Relaxed structures from a DFT study of an O vacancy holding one H in amorphous In-Ga oxide (In:Ga = 1:1)

They can include metastable forms and reference structures, such as a clean host or a free molecule. Learned potentials proposed many of the starting structures, and made any amorphous part.

A periodic cell (Ga36HIn36O107, charge -1), relaxed in r2SCAN:
180
Lattice="13.2648 0 0 0 13.2648 0 0 0 13.2648" pbc="T T T"
In 3.875 0.171 0.022
Ga 7.005 3.285 0.398
O 8.121 4.792 0.423
O 1.198 3.709 0.454
In 3.285 3.23 0.613
Ga 7.021 6.241 0.774
O 9.624 9.918 0.838
O 7.638 12.002 0.784
O 8.115 1.923 0.924
In 12.7 2.495 0.865
O 11.906 8.384 0.878
In 7.551 9.79 0.893
O 8.084 7.738 1.005
O 5.379 3.244 1.212
In 4.224 10.025 1.348
Ga 10.535 11.497 1.285
O 3.34 5.243 1.379
O 4.566 12.061 1.415
O 2.831 1.244 1.494
O 10.605 2.801 1.514
In 0.636 8.534 1.469
O 10.517 5.718 1.55
O 4.041 8.006 1.556
O 1.941 10.246 1.627
In 0.924 12.248 1.56
In 10.112 7.892 1.896
O 10.052 13.185 1.868
O 13.148 0.772 1.961
Ga 6.3 12.222 2.067
O 12.168 11.463 2.305
In 1.481 4.893 2.421
O 6.334 5.914 2.488
O 0.703 6.777 2.514
Ga 11.039 4.28 2.579
O 6.626 10.475 2.649
O 12.906 3.79 2.657
In 8.523 1.102 2.809
O 6.579 0.473 3.018
In 4.913 4.276 2.987
O 2.895 3.384 3.059
In 11.584 0.196 3.285
Ga 2.615 1.57 3.273
O 10.475 9.617 3.312
O 1.7 12.295 3.53
In 4.279 7.589 3.572
O 0.253 9.263 3.626
O 4.207 9.854 3.58
O 9.076 7.484 3.744
Ga 7.335 6.752 3.798
In 2.19 10.227 3.86
Ga 12.083 10.371 3.903
O 8.786 2.662 4.278
O 5.934 3.082 4.421
O 11.008 4.455 4.382
O 4.161 5.63 4.371
O 6.167 7.985 4.426
O 9.447 0.074 4.593
O 3.701 0.944 4.588
O 1.129 1.663 4.6
In 0.454 7.248 4.553
O 11.62 1.757 4.664
O 1.142 5.181 4.719
O 2.497 7.951 4.665
In 6.061 10.133 4.688
In 12.935 3.431 4.786
In 5.733 0.985 4.943
O 7.929 5.418 4.907
Ga 9.622 9.134 4.868
O 12.451 12.121 4.86
Ga 0.796 13.062 4.933
Ga 7.492 3.656 5.166
In 9.969 6.03 5.223
O 11.806 7.075 5.256
O 6.143 12.161 5.268
Ga 9.933 1.706 5.392
O 8.186 10.142 5.469
Ga 2.815 5.34 5.585
O 11.393 9.836 5.683
O 2.126 10.223 5.898
In 8.06 12.323 6.06
In 2.631 1.643 6.316
O 9.53 7.948 6.393
O 7.378 1.107 6.486
Ga 2.619 8.449 6.541
O 2.515 3.773 6.558
O 1.623 13.061 6.567
H 7.561 3.571 6.761
O 5.806 9.429 6.784
O 12.731 3.751 6.922
O 3.411 6.644 6.856
O 0.855 7.787 6.868
In 11.674 11.455 6.911
O 4.572 1.78 7.011
O 9.904 5.103 7.116
In 11.622 8.1 7.05
O 9.998 2.192 7.236
In 7.713 8.709 7.224
Ga 2.247 11.379 7.281
O 9.696 12.216 7.323
O 11.978 0.166 7.398
In 5.244 5.857 7.625
Ga 11.026 3.785 7.709
O 7.168 6.678 7.711
O 3.949 11.945 7.674
Ga 1.109 3.752 7.819
Ga 4.962 3.308 8.047
O 3.266 9.406 8.043
Ga 7.926 2.132 8.056
Ga 5.077 10.516 8.052
O 0.527 11.268 8.069
O 6.644 11.967 8.165
In 5.262 0.239 8.266
Ga 10.34 0.498 8.338
O 1.439 2.005 8.274
Ga 8.571 5.612 8.343
Ga 0.858 6.836 8.452
O 12.3 6.806 8.533
O 11.49 9.729 8.477
O 8.341 9.972 8.733
In 0.178 0.198 8.782
O 1.648 5.21 8.84
O 6.253 2.205 8.951
O 8.608 0.675 9.071
O 8.382 3.852 9.072
O 9.538 6.885 9.3
Ga 8.15 11.97 9.302
O 11.337 4.123 9.477
Ga 9.963 9.905 9.547
O 3.796 3.462 9.592
O 4.678 6.195 9.673
In 0.057 10.015 9.681
O 11.493 1.028 9.8
O 1.472 7.931 9.814
O 5.102 10.134 9.874
O 9.959 11.724 9.943
O 4.194 0.659 9.96
Ga 3.184 5.16 10.048
In 3.307 9.044 10.125
O 1.583 0.126 10.225
In 11.343 6.113 10.23
In 2.435 1.963 10.312
O 12.802 11.856 10.672
O 7.498 5.818 10.77
O 1.87 10.406 10.778
O 0.657 3.02 10.933
Ga 8.101 4.069 10.919
Ga 8.697 7.336 10.943
In 5.432 1.888 11.008
In 11.752 2.777 11
O 7.04 8.274 11.031
O 7.363 11.561 11.03
Ga 5.78 6.848 11.126
O 9.71 8.973 11.105
O 13.191 5.98 11.235
O 12.552 8.763 11.173
Ga 6.325 9.998 11.226
Ga 1.277 12.026 11.375
In 11.009 12.849 11.406
Ga 0.678 7.608 11.512
O 4.205 7.928 11.573
O 6.761 3.186 11.807
O 2.56 5.213 11.759
O 9.594 3.417 11.932
O 10.072 6.351 11.925
O 9.116 0.406 12.128
Ga 0.729 4.508 12.059
O 3.577 2.045 12.185
Ga 7.501 12.833 12.427
O 5.856 0.42 12.471
In 11.129 9.428 12.532
O 11.53 1.373 12.621
O 12.014 4.132 12.71
O 5.629 6.143 12.854
O 11.402 11.47 12.924
O 1.609 7.771 13.033
O 5.809 9.96 13.016
O 1.937 12.498 13
Ga 10.173 4.914 13.122
Ga 9.724 1.841 13.214
In 3.535 6.749 13.198

A periodic cell (Ga36HIn36O107, charge -1), relaxed in HSE06:
180
Lattice="13.2648 0 0 0 13.2648 0 0 0 13.2648" pbc="T T T"
In 3.864 0.177 0.032
Ga 7.009 3.292 0.395
O 1.185 3.698 0.436
O 8.119 4.799 0.409
In 3.28 3.242 0.609
Ga 7.027 6.244 0.78
O 7.625 11.997 0.783
O 8.128 1.947 0.942
In 12.7 2.49 0.854
O 11.896 8.403 0.89
In 7.542 9.788 0.913
O 9.611 9.914 0.856
O 8.081 7.744 1.033
O 5.379 3.271 1.201
O 3.307 5.246 1.339
Ga 10.529 11.492 1.287
In 4.22 10.026 1.379
O 4.566 12.053 1.398
O 2.857 1.265 1.499
O 10.625 2.817 1.491
O 10.522 5.727 1.527
In 0.629 8.526 1.479
O 4.039 8.014 1.569
In 0.92 12.219 1.577
O 1.931 10.224 1.652
O 13.137 0.751 1.936
In 10.108 7.899 1.902
O 10.04 13.166 1.894
Ga 6.291 12.227 2.059
O 12.168 11.454 2.295
In 1.48 4.903 2.407
O 6.364 5.894 2.494
O 0.7 6.782 2.532
O 12.919 3.792 2.642
Ga 11.056 4.295 2.551
O 6.609 10.485 2.649
In 8.515 1.096 2.816
O 6.579 0.469 3.017
O 2.911 3.414 3.037
In 4.938 4.273 2.982
In 11.58 0.204 3.267
Ga 2.64 1.61 3.269
O 10.491 9.608 3.326
O 1.698 12.259 3.532
In 4.281 7.599 3.578
O 4.203 9.861 3.598
O 0.26 9.265 3.657
Ga 7.348 6.753 3.8
O 9.092 7.486 3.75
In 2.189 10.206 3.9
Ga 12.089 10.375 3.904
O 8.797 2.667 4.261
O 11.03 4.488 4.349
O 4.147 5.631 4.318
O 5.947 3.085 4.42
O 6.174 7.996 4.391
O 9.43 0.08 4.594
O 3.72 0.986 4.585
O 1.14 1.677 4.565
O 11.615 1.762 4.641
In 0.465 7.239 4.568
O 1.15 5.175 4.709
O 2.504 7.948 4.676
In 6.076 10.145 4.687
In 12.925 3.438 4.766
O 12.448 12.143 4.839
In 5.748 0.989 4.946
O 7.957 5.421 4.899
Ga 9.627 9.144 4.872
Ga 0.79 13.092 4.884
Ga 7.51 3.658 5.158
In 9.99 6.038 5.219
O 11.826 7.083 5.288
O 6.155 12.174 5.267
Ga 9.926 1.702 5.382
O 8.195 10.15 5.465
Ga 2.832 5.314 5.557
O 11.405 9.857 5.694
O 2.193 10.19 5.949
In 8.05 12.336 6.086
In 2.639 1.648 6.305
O 9.541 7.961 6.394
O 7.414 1.147 6.456
O 2.519 3.755 6.54
O 1.637 13.078 6.5
Ga 2.652 8.393 6.561
H 7.551 3.602 6.758
O 3.46 6.588 6.816
O 5.849 9.451 6.767
O 12.743 3.752 6.901
O 0.89 7.757 6.884
In 11.671 11.478 6.902
O 4.56 1.719 7.049
O 9.915 5.094 7.099
In 11.619 8.121 7.058
O 10.027 2.191 7.219
In 7.726 8.71 7.226
Ga 2.202 11.445 7.236
O 9.712 12.239 7.306
O 11.996 0.161 7.424
Ga 11.038 3.776 7.687
In 5.254 5.819 7.652
O 7.165 6.67 7.692
O 3.908 11.87 7.734
Ga 1.118 3.745 7.803
Ga 7.899 2.113 8.066
Ga 4.959 3.262 8.064
O 3.389 9.219 8.074
Ga 4.994 10.398 8.055
O 0.531 11.302 8.079
O 6.666 12.005 8.161
In 5.206 0.171 8.315
Ga 10.341 0.515 8.323
O 1.431 1.998 8.27
Ga 8.565 5.591 8.308
Ga 0.845 6.841 8.478
O 11.502 9.75 8.483
O 12.29 6.849 8.553
O 8.357 9.973 8.72
In 0.142 0.218 8.847
O 1.644 5.211 8.823
O 6.238 2.164 8.971
O 8.623 0.684 9.068
O 8.351 3.847 9.06
O 9.522 6.846 9.288
Ga 8.139 11.979 9.312
O 11.335 4.107 9.459
Ga 9.967 9.919 9.546
O 3.777 3.454 9.591
O 4.685 6.167 9.687
In 0.05 10.053 9.695
O 11.483 1.031 9.807
O 1.458 7.941 9.834
O 5.088 10.142 9.897
O 4.171 0.66 9.989
Ga 3.176 5.155 10.043
O 9.943 11.729 9.951
In 11.327 6.084 10.209
In 3.295 9.04 10.159
O 1.553 0.166 10.269
In 2.427 1.979 10.32
O 1.88 10.441 10.742
O 12.804 11.885 10.688
O 7.487 5.814 10.785
O 0.647 3.033 10.919
Ga 8.085 4.068 10.911
Ga 8.693 7.326 10.921
In 5.423 1.875 11.025
In 11.753 2.78 10.996
O 7.039 8.271 11.025
O 7.354 11.558 11.036
Ga 5.781 6.841 11.136
O 9.736 8.951 11.083
O 13.162 5.995 11.236
O 12.585 8.835 11.217
Ga 6.319 9.992 11.237
Ga 1.285 12.039 11.389
In 10.984 12.857 11.411
Ga 0.656 7.616 11.522
O 4.198 7.912 11.573
O 2.534 5.227 11.74
O 6.76 3.17 11.806
O 9.583 3.424 11.922
O 10.069 6.341 11.897
Ga 0.719 4.516 12.047
O 9.1 0.413 12.14
O 3.575 2.05 12.194
Ga 7.491 12.827 12.431
O 5.843 0.409 12.474
In 11.111 9.425 12.539
O 11.517 1.382 12.609
O 12.007 4.128 12.689
O 5.629 6.168 12.87
O 11.348 11.466 12.909
O 1.594 7.768 13.041
O 5.815 9.944 13.03
O 1.939 12.479 13.024
Ga 10.172 4.92 13.105
Ga 9.716 1.863 13.201
In 3.529 6.766 13.203

A periodic cell (Ga36HIn36O107, charge +1), relaxed in r2SCAN:
180
Lattice="13.2648 0 0 0 13.2648 0 0 0 13.2648" pbc="T T T"
In 3.88 0.203 0.053
Ga 6.948 3.234 0.338
In 3.32 3.348 0.429
O 8.088 4.709 0.358
O 1.184 3.707 0.48
O 8.071 1.834 0.703
O 7.803 11.928 0.651
In 12.678 2.498 0.832
Ga 7.018 6.137 0.827
In 7.522 9.639 0.77
O 11.885 8.303 0.883
O 8.092 7.621 0.959
O 9.576 9.771 0.964
O 5.352 3.192 1.208
O 2.879 1.419 1.429
O 10.602 2.537 1.4
O 3.316 5.216 1.425
In 4.23 10.045 1.371
Ga 10.263 11.453 1.405
O 4.604 12.077 1.407
O 4.15 8.013 1.549
In 0.603 8.466 1.508
In 0.901 12.095 1.54
O 10.427 5.486 1.696
O 1.947 10.16 1.653
O 13.226 0.716 1.841
In 10.089 7.743 1.922
Ga 6.408 12.167 1.863
O 12.099 11.399 2.242
In 1.41 4.81 2.423
O 0.684 6.709 2.539
O 6.616 10.429 2.522
O 9.805 12.89 2.504
O 6.4 5.758 2.55
In 8.491 1.288 2.656
O 12.737 3.721 2.704
Ga 10.693 3.931 2.738
O 6.622 0.441 2.798
In 4.938 4.172 3.014
In 11.694 0.183 3.146
Ga 2.529 1.635 3.186
O 2.857 3.436 3.286
O 10.517 9.431 3.337
O 1.632 12.179 3.534
O 9.148 2.976 3.603
In 4.279 7.557 3.559
O 4.207 9.852 3.608
O 0.243 9.214 3.657
O 9.032 7.293 3.805
In 2.176 10.143 3.93
Ga 12.068 10.332 3.881
Ga 7.281 6.566 3.953
O 4.253 5.6 4.348
O 3.588 0.843 4.447
O 6.167 7.935 4.418
O 6.023 2.922 4.477
In 5.599 0.85 4.574
O 1.089 1.622 4.566
O 11.596 1.662 4.559
In 0.416 7.165 4.571
O 2.474 7.928 4.631
In 6.107 10.103 4.575
O 10.956 4.233 4.697
O 1.156 5.118 4.742
In 12.993 3.374 4.803
O 12.399 12.086 4.805
Ga 9.662 9.048 4.885
Ga 0.735 13.033 4.886
O 8.604 0.897 5.202
Ga 10.054 2.438 5.168
O 7.785 5.305 5.227
O 6.195 12.213 5.196
In 9.904 5.967 5.308
O 11.769 6.991 5.289
O 8.219 10.14 5.387
Ga 2.891 5.175 5.485
H 7.997 1.504 5.675
O 11.412 9.813 5.706
Ga 6.966 3.749 5.894
O 2.193 10.118 6.025
In 8.038 12.175 6.134
In 2.664 1.595 6.222
O 9.531 7.959 6.428
Ga 2.578 8.298 6.524
O 1.614 13.051 6.501
O 2.67 3.683 6.572
O 5.895 9.491 6.698
O 3.352 6.513 6.761
O 4.617 1.514 6.946
O 12.88 3.829 6.947
O 0.822 7.726 6.897
In 11.691 11.451 6.925
O 10.239 2.467 7.069
O 5.566 4.403 7.059
In 11.634 8.074 7.076
O 12.068 0.216 7.208
Ga 2.107 11.431 7.249
O 9.773 12.315 7.193
O 9.935 5.275 7.268
In 7.786 8.811 7.252
Ga 11.173 3.992 7.72
In 5.191 6.385 7.654
O 3.855 11.701 7.742
Ga 1.25 3.763 7.824
O 7.177 6.873 7.857
Ga 10.438 0.748 8.031
Ga 4.881 3.031 8.038
Ga 4.837 10.159 7.984
O 6.897 12.268 7.978
Ga 7.923 2.484 8.117
O 3.533 8.813 8.085
O 0.456 11.322 8.12
O 1.526 1.985 8.235
In 5.153 -0.001 8.319
Ga 8.585 5.786 8.472
Ga 0.843 6.815 8.519
O 11.478 9.719 8.516
O 12.291 6.791 8.581
In 0.174 0.334 8.678
O 8.368 10.106 8.71
O 8.74 0.927 8.802
O 1.731 5.227 8.863
O 6.24 2.089 8.956
O 8.297 4.046 9.163
Ga 8.275 12.163 9.234
O 9.562 7.039 9.428
O 3.782 3.418 9.489
O 11.352 4.217 9.518
O 11.565 1.058 9.644
Ga 9.95 9.947 9.596
O 4.775 6.091 9.695
In 0.009 10.003 9.741
O 1.416 7.985 9.85
O 5.084 10.144 9.821
O 10.007 11.794 9.87
O 4.127 0.579 9.957
Ga 3.251 5.11 10.073
In 3.29 9.023 10.215
O 1.369 0.184 10.299
In 2.425 1.923 10.316
In 11.354 6.189 10.329
O 1.914 10.484 10.643
In 11.819 2.783 10.911
O 0.701 3.058 10.898
O 7.535 5.941 10.889
O 7.327 11.707 10.874
In 5.467 1.792 10.97
Ga 8.065 4.185 11.036
O 12.763 11.654 10.986
Ga 8.726 7.45 11.087
O 7.038 8.363 11.083
Ga 6.354 10.107 11.144
O 13.259 5.977 11.236
Ga 5.821 6.872 11.192
O 12.491 8.73 11.243
O 9.673 9.118 11.211
In 11.037 12.877 11.344
Ga 1.275 12.024 11.408
Ga 0.653 7.628 11.57
O 4.197 7.851 11.579
O 6.677 3.227 11.753
O 2.659 5.074 11.809
O 9.107 0.492 11.923
O 9.617 3.492 11.889
O 10.113 6.416 12.043
O 3.614 2.032 12.117
Ga 0.739 4.504 12.071
Ga 7.557 12.867 12.355
O 5.875 0.394 12.482
O 11.557 1.384 12.484
In 11.136 9.53 12.633
O 12.03 4.128 12.696
O 5.617 6.118 12.902
O 5.8 10.06 12.938
Ga 9.711 1.906 13.012
O 11.003 11.589 13.002
O 1.995 12.437 13.029
O 1.633 7.76 13.062
Ga 10.239 4.912 13.162
In 3.549 6.732 13.252

A periodic cell (Ga36HIn36O107, charge +1), relaxed in HSE06:
180
Lattice="13.2648 0 0 0 13.2648 0 0 0 13.2648" pbc="T T T"
In 3.871 0.184 0.037
Ga 6.945 3.257 0.355
O 8.07 4.731 0.373
In 3.299 3.295 0.52
O 1.168 3.692 0.461
O 8.071 1.857 0.704
O 7.768 11.929 0.656
In 12.67 2.498 0.819
Ga 7.015 6.159 0.846
In 7.529 9.655 0.813
O 11.864 8.3 0.902
O 8.092 7.642 1.012
O 9.58 9.795 0.967
O 5.354 3.205 1.236
O 2.878 1.349 1.446
O 10.606 2.571 1.363
O 3.271 5.22 1.371
In 4.221 10.029 1.384
Ga 10.33 11.451 1.385
O 4.598 12.05 1.379
In 0.591 8.461 1.505
In 0.921 12.102 1.542
O 4.109 8.011 1.565
O 10.426 5.485 1.685
O 1.929 10.156 1.66
O 13.197 0.696 1.805
In 10.084 7.738 1.942
Ga 6.386 12.16 1.867
O 12.113 11.388 2.251
In 1.398 4.824 2.396
O 0.665 6.713 2.542
O 6.612 10.438 2.547
O 9.844 12.905 2.451
In 8.498 1.259 2.626
O 6.404 5.759 2.57
O 12.743 3.717 2.692
Ga 10.69 3.926 2.722
O 6.633 0.428 2.804
In 4.966 4.163 3.041
In 11.712 0.174 3.147
Ga 2.547 1.625 3.2
O 2.872 3.424 3.168
O 10.524 9.409 3.352
O 1.649 12.178 3.526
O 9.168 2.922 3.583
In 4.273 7.555 3.564
O 4.205 9.848 3.613
O 0.25 9.211 3.665
O 9.037 7.28 3.826
In 2.176 10.137 3.927
Ga 12.073 10.321 3.884
Ga 7.282 6.566 3.974
O 4.223 5.59 4.319
O 6.156 7.933 4.419
O 3.621 0.888 4.474
O 11.616 1.658 4.542
O 6.027 2.912 4.499
In 5.625 0.84 4.574
O 1.106 1.621 4.553
In 0.417 7.16 4.566
O 2.472 7.918 4.635
In 6.103 10.101 4.589
O 10.947 4.228 4.667
O 1.165 5.114 4.714
In 12.994 3.373 4.779
O 12.422 12.091 4.795
Ga 9.663 9.052 4.898
Ga 0.759 13.033 4.878
O 8.604 0.885 5.225
Ga 10.062 2.406 5.151
O 7.791 5.292 5.231
O 6.216 12.214 5.204
In 9.922 5.961 5.304
O 11.781 6.991 5.307
O 8.217 10.136 5.396
Ga 2.884 5.194 5.489
H 8.015 1.49 5.713
O 11.416 9.825 5.709
Ga 6.97 3.742 5.91
O 2.222 10.117 6.015
In 2.67 1.595 6.245
In 8.039 12.162 6.164
O 9.539 7.965 6.436
O 2.646 3.683 6.542
Ga 2.579 8.297 6.527
O 1.647 13.045 6.477
O 3.39 6.524 6.747
O 5.909 9.511 6.716
O 12.879 3.835 6.912
O 0.832 7.716 6.898
In 11.706 11.457 6.919
O 4.598 1.51 7.003
O 10.266 2.444 7.045
O 5.566 4.386 7.078
In 11.633 8.087 7.076
O 12.09 0.195 7.245
O 9.939 5.251 7.248
Ga 2.12 11.431 7.237
O 9.793 12.318 7.176
In 7.787 8.804 7.257
Ga 11.178 3.967 7.693
In 5.2 6.353 7.672
Ga 1.24 3.76 7.802
O 7.178 6.862 7.833
O 3.859 11.696 7.765
Ga 10.443 0.74 8.027
Ga 4.831 10.148 7.999
O 6.895 12.298 7.998
Ga 7.912 2.476 8.139
Ga 4.893 3.021 8.073
O 3.516 8.823 8.093
O 0.475 11.312 8.102
O 1.507 1.989 8.232
Ga 8.584 5.766 8.437
In 5.139 13.258 8.35
Ga 0.828 6.828 8.527
O 11.486 9.737 8.514
O 12.279 6.831 8.596
In 0.164 0.322 8.731
O 8.379 10.11 8.69
O 8.749 0.926 8.796
O 1.714 5.235 8.831
O 6.246 2.101 8.998
O 8.292 4.05 9.167
Ga 8.257 12.168 9.259
O 9.551 6.994 9.415
O 3.764 3.441 9.486
O 11.368 4.192 9.49
O 11.561 1.066 9.647
Ga 9.953 9.963 9.584
O 4.759 6.107 9.696
In 0.005 10.041 9.742
O 5.072 10.137 9.836
O 1.412 7.982 9.859
O 9.982 11.8 9.886
O 4.144 0.615 9.979
Ga 3.225 5.135 10.054
In 3.272 9.028 10.218
O 1.443 0.192 10.273
In 2.434 1.953 10.322
In 11.334 6.142 10.303
O 1.904 10.487 10.647
In 11.834 2.78 10.902
O 0.702 3.063 10.89
O 7.512 5.944 10.903
O 7.31 11.695 10.888
O 12.782 11.762 10.884
In 5.459 1.813 11.006
Ga 8.049 4.198 11.039
Ga 8.718 7.435 11.056
O 7.038 8.363 11.063
O 13.214 5.996 11.248
Ga 5.81 6.888 11.204
O 9.695 9.086 11.175
Ga 6.338 10.093 11.165
O 12.543 8.824 11.286
In 11.024 12.879 11.35
Ga 1.288 12.044 11.388
Ga 0.638 7.636 11.568
O 4.181 7.861 11.575
O 6.672 3.237 11.772
O 2.607 5.137 11.766
O 9.099 0.475 11.95
O 9.596 3.508 11.892
O 10.108 6.402 12.016
O 3.604 2.048 12.148
Ga 0.744 4.517 12.054
Ga 7.54 12.86 12.362
O 5.859 0.389 12.48
O 11.54 1.391 12.466
In 11.107 9.486 12.636
O 12.025 4.12 12.67
O 5.616 6.172 12.925
Ga 9.701 1.922 12.996
O 5.817 10.023 12.963
O 11.058 11.551 12.973
O 1.99 12.429 13.02
O 1.61 7.759 13.066
Ga 10.252 4.914 13.152
In 3.53 6.74 13.242

A periodic cell (Ga36HIn36O107, charge +1), relaxed in r2SCAN:
180
Lattice="13.2648 0 0 0 13.2648 0 0 0 13.2648" pbc="T T T"
In 3.919 0.227 0.058
O 8.107 4.683 0.34
Ga 7.008 3.164 0.369
In 3.371 3.376 0.364
O 1.236 3.728 0.439
O 7.74 11.866 0.649
In 12.767 2.492 0.82
Ga 6.974 6.079 0.765
O 8.025 7.574 0.845
In 7.506 9.63 0.78
O 8.161 1.862 0.929
O 11.89 8.331 0.927
O 9.565 9.645 0.965
O 5.384 3.224 1.178
O 2.945 1.475 1.422
O 3.365 5.216 1.414
In 4.236 10.035 1.374
O 4.585 12.071 1.409
In 0.612 8.505 1.523
O 10.679 2.591 1.583
O 10.478 5.535 1.57
O 4.162 8.004 1.562
Ga 10.39 11.243 1.631
In 0.991 12.121 1.562
In 10.028 7.647 1.723
O 1.987 10.159 1.676
O 0.118 0.788 1.898
Ga 6.385 12.149 1.872
O 9.949 12.968 2.241
O 12.301 11.468 2.256
In 1.499 4.846 2.422
O 6.434 5.778 2.526
O 0.736 6.737 2.533
O 6.596 10.41 2.538
Ga 11.01 4.111 2.636
O 12.92 3.744 2.652
O 6.602 0.4 2.833
In 8.529 1.14 2.875
In 4.948 4.203 2.991
In 11.739 0.263 3.073
Ga 2.521 1.679 3.171
O 2.888 3.468 3.333
O 10.406 10.109 3.36
In 4.302 7.583 3.577
O 4.214 9.854 3.631
O 1.659 12.174 3.585
O 9.132 7.509 3.688
O 0.22 9.25 3.682
Ga 7.359 6.665 3.858
Ga 12.142 10.484 3.944
In 2.186 10.147 3.961
O 8.898 2.829 4.151
O 4.247 5.629 4.331
O 3.561 0.86 4.436
O 6.016 2.926 4.402
O 11.061 4.445 4.43
O 6.216 7.969 4.391
O 11.626 1.735 4.528
In 5.571 0.857 4.59
O 1.088 1.668 4.582
In 0.441 7.186 4.558
O 2.472 7.973 4.629
In 6.097 10.138 4.601
In 12.964 3.435 4.799
O 1.165 5.146 4.763
Ga 9.665 9.194 4.791
O 8.985 0.377 4.945
O 12.393 12.183 4.856
Ga 0.747 13.079 4.889
O 7.918 5.359 5.052
In 9.978 6.03 5.23
Ga 7.557 3.496 5.303
O 11.801 7.081 5.26
O 6.126 12.228 5.276
Ga 10.009 1.876 5.351
O 8.184 10.168 5.422
Ga 2.907 5.177 5.483
O 11.415 9.844 5.71
O 2.23 10.131 6.078
In 8.05 12.209 6.119
In 2.644 1.628 6.206
O 9.55 7.997 6.323
Ga 2.562 8.311 6.53
O 1.598 13.084 6.528
O 2.681 3.703 6.602
O 3.285 6.531 6.745
O 5.881 9.409 6.72
O 4.609 1.559 6.908
O 12.839 3.836 6.934
O 0.802 7.797 6.925
H 6.315 4.558 6.965
In 11.618 11.469 6.969
In 11.634 8.117 7.058
O 10.218 2.367 7.16
O 5.381 4.627 7.209
O 9.926 5.239 7.185
In 7.828 8.803 7.217
O 11.97 0.217 7.296
Ga 2.09 11.468 7.274
O 9.675 12.248 7.437
Ga 11.131 3.953 7.713
In 5.072 6.753 7.738
Ga 1.217 3.779 7.814
O 7.155 6.86 7.785
O 3.846 11.688 7.774
Ga 7.933 2.487 8.041
Ga 4.835 3.063 8.021
Ga 4.883 10.185 8.003
O 6.864 12.198 7.981
O 3.676 8.69 8.093
O 0.431 11.348 8.134
In 5.169 0.02 8.25
Ga 10.387 0.694 8.248
O 1.485 2.004 8.235
Ga 8.575 5.772 8.395
Ga 0.824 6.836 8.513
O 11.465 9.732 8.533
O 12.27 6.796 8.553
In 0.153 0.345 8.695
O 8.361 10.047 8.745
O 8.658 0.939 8.885
O 6.233 2.163 8.888
O 1.693 5.239 8.859
O 8.304 4.045 9.121
Ga 8.289 12.085 9.201
O 9.533 7.004 9.387
O 3.748 3.44 9.476
O 11.331 4.174 9.513
Ga 9.944 9.922 9.636
O 4.731 6.151 9.716
O 11.55 0.998 9.775
In 13.258 10.033 9.76
O 5.07 10.154 9.839
O 4.15 0.616 9.889
O 1.431 7.98 9.852
Ga 3.227 5.13 10.05
O 9.99 11.75 10.006
In 3.291 9.028 10.233
O 1.401 0.167 10.274
In 2.425 1.928 10.302
In 11.34 6.165 10.284
O 1.915 10.495 10.621
In 5.505 1.769 10.931
O 0.671 3.021 10.909
O 7.516 5.893 10.913
O 7.327 11.669 10.875
In 11.767 2.757 10.967
Ga 8.078 4.137 11.004
O 7.013 8.33 11.032
Ga 8.696 7.405 11.056
O 12.775 11.653 11.062
O 13.236 5.967 11.225
Ga 5.796 6.86 11.198
O 12.487 8.717 11.225
O 9.666 9.048 11.22
Ga 6.349 10.081 11.153
Ga 1.297 12.033 11.419
In 11.02 12.81 11.508
Ga 0.646 7.613 11.561
O 4.199 7.893 11.62
O 6.758 3.128 11.771
O 2.646 5.092 11.788
O 9.624 3.41 11.907
O 9.116 0.474 12.043
Ga 0.74 4.495 12.043
O 10.107 6.383 12
O 3.648 2.029 12.079
Ga 7.565 12.811 12.358
O 5.904 0.398 12.477
O 11.554 1.363 12.612
In 11.138 9.503 12.621
O 12.03 4.102 12.707
O 5.561 6.05 12.868
O 5.782 10.017 12.938
O 2.038 12.457 13.026
Ga 10.202 4.869 13.09
O 1.611 7.771 13.061
O 11.017 11.49 13.136
Ga 9.737 1.848 13.177
In 3.529 6.755 13.254
